Relaxed structures: P41212 SiO2(001) on F-43m LiZnN(100)

2 cells of SiO2(001) on 4 of LiZnN(100), with [110] along [01-1]; the film is strained by −1.9% and −1.9% in the plane and +0.3% along its normal. The learned potential PET-MAD placed the film on the substrate, for up to three pairs of terminations. DFT then relaxed up to 6 Å on each side of the interface, with the rest of the substrate held and the rest of the film rigid, and the same atoms of each slab alone.

The interface (36 Li, 36 N, 44 O, 22 Si and 36 Zn atoms), relaxed in r2SCAN+rVV10:
174
Lattice="0 6.8727 0 -6.8727 0 0 0 0 53.76" pbc="T T F"
Li -2.584 1.721 7.096
Li -2.584 5.157 7.096
Zn -6.837 3.434 7.374
Zn -6.837 6.87 7.374
N -1.731 0.001 7.966
N -1.731 3.438 7.966
N -5.161 0.001 8.132
N -5.161 3.437 8.132
Li -3.397 0.001 9.046
Li -3.397 3.438 9.046
Zn -5.077 1.72 9.117
Zn -5.077 5.156 9.117
Zn -1.603 1.719 9.3
Zn -1.603 5.155 9.3
Li -6.679 0.001 9.617
Li -6.679 3.437 9.617
N -3.39 1.719 10.43
N -3.39 5.155 10.43
N -6.864 1.719 10.574
N -6.864 5.156 10.574
Zn -3.425 0 11.629
Zn -3.425 3.436 11.629
Li -5.137 1.718 11.655
Li -1.724 1.718 11.714
Li -5.137 5.154 11.655
Li -1.724 5.154 11.714
Zn -0.004 0 11.827
Zn -0.004 3.436 11.827
N -5.154 0 12.929
N -1.718 0 12.929
N -5.154 3.436 12.929
N -1.718 3.436 12.929
Li -3.436 0 14.144
Li 0 0 14.144
Zn -5.154 1.718 14.144
Zn -1.718 1.718 14.144
Li -3.436 3.436 14.144
Li 0 3.436 14.144
Zn -5.154 5.154 14.144
Zn -1.718 5.154 14.144
N -3.436 1.718 15.359
N 0 1.718 15.359
N -3.436 5.154 15.359
N 0 5.154 15.359
Zn -3.436 0 16.574
Zn 0 0 16.574
Li -5.154 1.718 16.574
Li -1.718 1.718 16.574
Zn -3.436 3.436 16.574
Zn 0 3.436 16.574
Li -5.154 5.154 16.574
Li -1.718 5.154 16.574
N -5.154 0 17.789
N -1.718 0 17.789
N -5.154 3.436 17.789
N -1.718 3.436 17.789
Li -3.436 0 19.004
Li 0 0 19.004
Zn -5.154 1.718 19.004
Zn -1.718 1.718 19.004
Li -3.436 3.436 19.004
Li 0 3.436 19.004
Zn -5.154 5.154 19.004
Zn -1.718 5.154 19.004
N -3.436 1.718 20.219
N 0 1.718 20.219
N -3.436 5.154 20.219
N 0 5.154 20.219
Zn -3.436 0 21.434
Zn 0 0 21.434
Li -5.154 1.718 21.434
Li -1.718 1.718 21.434
Zn -3.436 3.436 21.434
Zn 0 3.436 21.434
Li -5.154 5.154 21.434
Li -1.718 5.154 21.434
N -5.154 0 22.649
N -1.718 0 22.649
N -5.154 3.436 22.649
N -1.718 3.436 22.649
Zn -1.707 1.722 23.8
Zn -5.144 5.159 23.8
Li -3.431 0.003 23.872
Zn -5.163 1.71 23.912
Li -6.868 3.439 23.872
Li -3.441 3.428 23.872
Zn -1.727 5.146 23.912
Li -0.005 6.864 23.872
N -6.87 1.719 25.09
N -3.441 1.725 25.062
N -3.434 5.156 25.09
N -0.005 5.161 25.062
Li -1.749 1.74 26.096
Li -5.185 5.176 26.096
Zn -3.466 0.072 26.308
Zn -3.396 3.42 26.312
Zn -0.03 3.508 26.308
Zn -6.833 6.856 26.312
Li -5.17 1.735 26.481
Li -1.733 5.172 26.481
N -1.714 3.417 27.35
N -5.151 6.853 27.35
N -1.703 0.102 27.532
N -5.139 3.539 27.532
Zn -1.08 1.892 28.24
Zn -4.516 5.328 28.24
Li -5.886 0.287 29.117
Si -5.302 2.928 29.107
Li -2.449 3.724 29.118
Si -1.866 6.365 29.107
O -6.49 1.916 29.438
O -3.053 5.353 29.438
O -3.858 2.241 29.566
O -0.422 5.678 29.566
O -1.988 0.65 30.307
O -5.425 4.086 30.307
Si -2.986 1.774 30.838
Si -6.423 5.21 30.838
O -2.076 3.07 31.217
O -5.512 6.506 31.217
O -3.85 1.392 32.143
O -0.414 4.829 32.143
Si -5.142 0.506 32.527
Si -1.706 3.942 32.527
O -6.38 1.45 32.939
O -2.944 4.886 32.939
O -1.377 3.021 33.811
O -4.814 6.457 33.811
Si -0.421 1.789 34.223
Si -3.857 5.226 34.223
O -1.347 0.543 34.65
O -4.783 3.98 34.65
O -6.402 2.163 35.514
O -2.966 5.599 35.514
Si -5.158 3.092 35.941
Si -1.722 6.528 35.941
O -3.915 2.162 36.367
O -0.479 5.599 36.367
O -2.094 0.548 37.232
O -5.531 3.984 37.232
Si -3.027 1.788 37.66
Si -6.464 5.224 37.66
O -2.103 3.035 38.085
O -5.539 6.471 38.085
O -3.92 1.415 38.95
O -0.483 4.851 38.95
Si -5.163 0.485 39.378
Si -1.726 3.921 39.378
O -6.404 1.415 39.806
O -2.968 4.852 39.806
O -1.354 3.029 40.668
O -4.791 6.465 40.668
Si -0.421 1.789 41.098
Si -3.857 5.226 41.098
O -1.347 0.543 41.524
O -4.783 3.98 41.524
O -6.4 2.151 42.394
O -2.964 5.588 42.394
Si -5.144 3.076 42.807
Si -1.708 6.512 42.807
O -3.898 2.134 43.21
O -0.462 5.571 43.21
O -2.079 0.516 44.113
O -5.515 3.953 44.113
Si -3.011 1.765 44.517
Si -6.448 5.201 44.517
O -2.07 3.015 44.915
O -5.506 6.451 44.915
O -3.983 1.44 45.77
O -0.547 4.876 45.77
Si -5.459 0.833 45.918
Si -2.022 4.269 45.918
O -6.625 1.434 46.668
O -3.189 4.87 46.668

The strained slab of P41212 SiO2(001) alone (44 O and 22 Si atoms), relaxed in r2SCAN+rVV10:
66
Lattice="0 6.8727 0 -6.8727 0 0 0 0 33.6" pbc="T T F"
O -1.876 0.6 7.407
Si -1.121 0.389 8.703
O -6.765 1.595 8.981
O -0.308 5.866 9.066
O -4.092 1.944 9.338
Si -5.566 2.476 9.341
O -5.678 3.94 9.88
O -1.962 0.555 10.148
Si -6.471 5.301 10.362
Si -2.983 1.701 10.532
O -2.198 3.077 10.836
O -5.396 6.362 10.944
O -0.503 4.869 11.631
O -3.85 1.357 11.862
Si -1.727 3.94 12.111
Si -5.115 0.424 12.229
O -6.377 1.377 12.572
O -2.953 4.88 12.579
O -1.307 3.021 13.383
O -4.816 6.44 13.551
Si -0.405 1.766 13.873
Si -3.841 5.202 13.873
O -1.331 0.52 14.299
O -4.767 3.957 14.299
O -6.386 2.14 15.164
O -2.95 5.576 15.164
Si -5.142 3.068 15.591
Si -1.706 6.505 15.591
O -3.899 2.139 16.017
O -0.463 5.575 16.017
O -2.079 0.524 16.882
O -5.515 3.961 16.882
Si -3.012 1.765 17.309
Si -6.448 5.201 17.309
O -2.087 3.012 17.734
O -5.523 6.448 17.734
O -3.904 1.391 18.6
O -0.467 4.828 18.6
Si -5.147 0.462 19.027
Si -1.71 3.898 19.027
O -6.388 1.392 19.455
O -2.952 4.829 19.455
O -1.338 3.005 20.318
O -4.775 6.442 20.318
Si -0.405 1.766 20.747
Si -3.841 5.202 20.747
O -1.331 0.52 21.174
O -4.767 3.957 21.174
O -6.385 2.128 22.044
O -2.948 5.564 22.044
Si -5.128 3.053 22.456
Si -1.692 6.489 22.456
O -3.882 2.111 22.86
O -0.446 5.547 22.86
O -2.063 0.493 23.762
O -5.499 3.93 23.762
Si -2.995 1.742 24.167
Si -6.432 5.178 24.167
O -2.054 2.991 24.565
O -5.49 6.428 24.565
O -3.967 1.416 25.419
O -0.531 4.853 25.419
Si -5.443 0.809 25.568
Si -2.006 4.246 25.568
O -6.609 1.411 26.318
O -3.173 4.847 26.318
